Relaxed structures from a DFT study of the aqueous cleavage of the Si-O bond of Si(CH3)(OH)2-OSiH3 (a cluster model of a low-k organosilicate) by HF2⁻; 3 further explicit waters

They can include metastable forms and fragments. Learned potentials proposed many of the starting structures.

The reactants' complex (1 C, 2 F, 15 H, 6 O and 2 Si atoms, charge -1, singlet), relaxed in B3LYP-D4 in a continuum of water:
26
pbc="F F F"
C 0.481 1.583 2.368
Si 0.27 0.175 1.202
O 1.421 0.126 0.017
O -1.227 0.265 0.525
O 0.449 -1.245 2
Si 0.235 -2.875 1.998
F -0.672 1.799 -2.858
F 1.381 1.959 -1.864
O -1.433 -0.67 -1.976
O -2.056 2.726 -0.644
O 0.981 -2.039 -1.686
H 0.443 2.54 1.824
H -0.319 1.587 3.126
H 1.45 1.517 2.887
H 1.434 0.852 -0.658
H -1.358 -0.152 -0.375
H -0.045 -3.31 3.386
H -0.904 -3.245 1.122
H 1.466 -3.543 1.512
H 0.388 1.888 -2.365
H -0.615 -1.217 -2.017
H -1.186 0.183 -2.4
H -1.84 1.952 -0.087
H -1.63 2.499 -1.497
H 1.592 -2.044 -2.438
H 1.295 -1.312 -1.102

The products' complex (1 C, 2 F, 15 H, 6 O and 2 Si atoms, charge -1, singlet), relaxed in B3LYP-D4 in a continuum of water:
26
pbc="F F F"
C 2.021 3.268 1.014
Si 0.973 1.874 0.431
O 0.536 0.926 1.677
O 1.72 1.093 -0.787
O -1.928 -0.599 -0.939
Si -2.908 0.619 -1.468
F -0.41 2.491 -0.191
F -1.302 -0.808 1.472
O -0.036 -3.059 1.742
O 1.505 -3.224 -0.496
O 0.609 -1.029 -1.908
H 1.493 3.86 1.778
H 2.955 2.888 1.458
H 2.284 3.933 0.177
H -0.194 0.236 1.591
H 1.307 0.28 -1.207
H -3.332 1.485 -0.34
H -4.118 0.037 -2.106
H -2.198 1.429 -2.487
H -1.713 -0.68 0.051
H -0.695 -3.767 1.798
H -0.562 -2.215 1.655
H 2.421 -3.095 -0.208
H 0.966 -3.195 0.338
H -0.33 -0.925 -1.626
H 0.935 -1.826 -1.422

An intermediate (1 C, 2 F, 15 H, 6 O and 2 Si atoms, charge -1, singlet), relaxed in B3LYP-D4 in a continuum of water:
26
pbc="F F F"
C 1.905 0.773 1.751
Si 1.593 0.401 -0.054
O 0.405 1.294 -0.884
O 2.363 -0.874 -0.835
O 0.266 -0.816 0.372
Si 0.131 -2.38 -0.163
F 2.809 1.513 -0.641
F -1.508 -0.152 1.799
O -1.556 2.475 0.784
O -1.679 0.219 -2.297
O -3.441 -0.518 -0.258
H 2.686 1.531 1.905
H 2.202 -0.149 2.276
H 0.979 1.128 2.232
H 0.783 2.048 -1.361
H 3.17 -0.62 -1.304
H 0.06 -2.466 -1.641
H -1.147 -2.889 0.394
H 1.226 -3.242 0.339
H -0.69 -0.433 1.168
H -1.717 1.673 1.314
H -0.882 2.161 0.146
H -1.339 -0.554 -2.772
H -0.901 0.575 -1.801
H -2.84 -0.279 -1.001
H -2.878 -0.418 0.532
